Relaxed structures: Fm-3m GeTe(100) on P63/mmc InGaO3(11-20)

4 cells of GeTe(100) on 1 of InGaO3(11-20), with [001] along [1-100]; the film is strained by +1.2% and −3.2% in the plane and +0.7% along its normal. The learned potential PET-MAD placed the film on the substrate, for up to three pairs of terminations. DFT then relaxed up to 6 Å on each side of the interface, with the rest of the substrate held and the rest of the film rigid, and the same atoms of each slab alone.

The strained slab of Fm-3m GeTe(100) alone (32 Ge and 32 Te atoms), relaxed in r2SCAN+rVV10:
64
Lattice="5.753 0 0 0 12.0271 0 0 0 34.56" pbc="T T F"
Te 2.85 2.982 6.824
Te 5.727 5.989 6.824
Te 2.85 8.996 6.824
Te 5.727 12.003 6.824
Ge 2.804 0.239 7.022
Ge 5.681 3.246 7.022
Ge 2.804 6.253 7.022
Ge 5.681 9.259 7.022
Ge 5.697 0.183 9.668
Ge 2.821 3.19 9.668
Ge 5.697 6.197 9.668
Ge 2.821 9.203 9.668
Te 5.734 2.999 9.783
Te 2.857 6.005 9.783
Te 5.734 9.012 9.783
Te 2.857 12.019 9.783
Ge 2.847 0.067 12.789
Te 5.724 0.067 12.789
Te 2.847 3.074 12.789
Ge 5.724 3.074 12.789
Ge 2.847 6.081 12.789
Te 5.724 6.081 12.789
Te 2.847 9.087 12.789
Ge 5.724 9.087 12.789
Te 2.847 0.067 15.781
Ge 5.724 0.067 15.781
Ge 2.847 3.074 15.781
Te 5.724 3.074 15.781
Te 2.847 6.081 15.781
Ge 5.724 6.081 15.781
Ge 2.847 9.087 15.781
Te 5.724 9.087 15.781
Ge 2.847 0.067 18.773
Te 5.724 0.067 18.773
Te 2.847 3.074 18.773
Ge 5.724 3.074 18.773
Ge 2.847 6.081 18.773
Te 5.724 6.081 18.773
Te 2.847 9.087 18.773
Ge 5.724 9.087 18.773
Te 2.847 0.067 21.765
Ge 5.724 0.067 21.765
Ge 2.847 3.074 21.765
Te 5.724 3.074 21.765
Te 2.847 6.081 21.765
Ge 5.724 6.081 21.765
Ge 2.847 9.087 21.765
Te 5.724 9.087 21.765
Te 2.867 2.979 24.771
Te 5.743 5.986 24.771
Te 2.867 8.993 24.771
Te 5.743 12 24.771
Ge 2.824 0.154 24.879
Ge 5.7 3.161 24.879
Ge 2.824 6.167 24.879
Ge 5.7 9.174 24.879
Ge 5.686 0.233 27.548
Ge 2.809 3.239 27.548
Ge 5.686 6.246 27.548
Ge 2.809 9.253 27.548
Te 5.74 2.948 27.746
Te 2.864 5.955 27.746
Te 5.74 8.961 27.746
Te 2.864 11.968 27.746
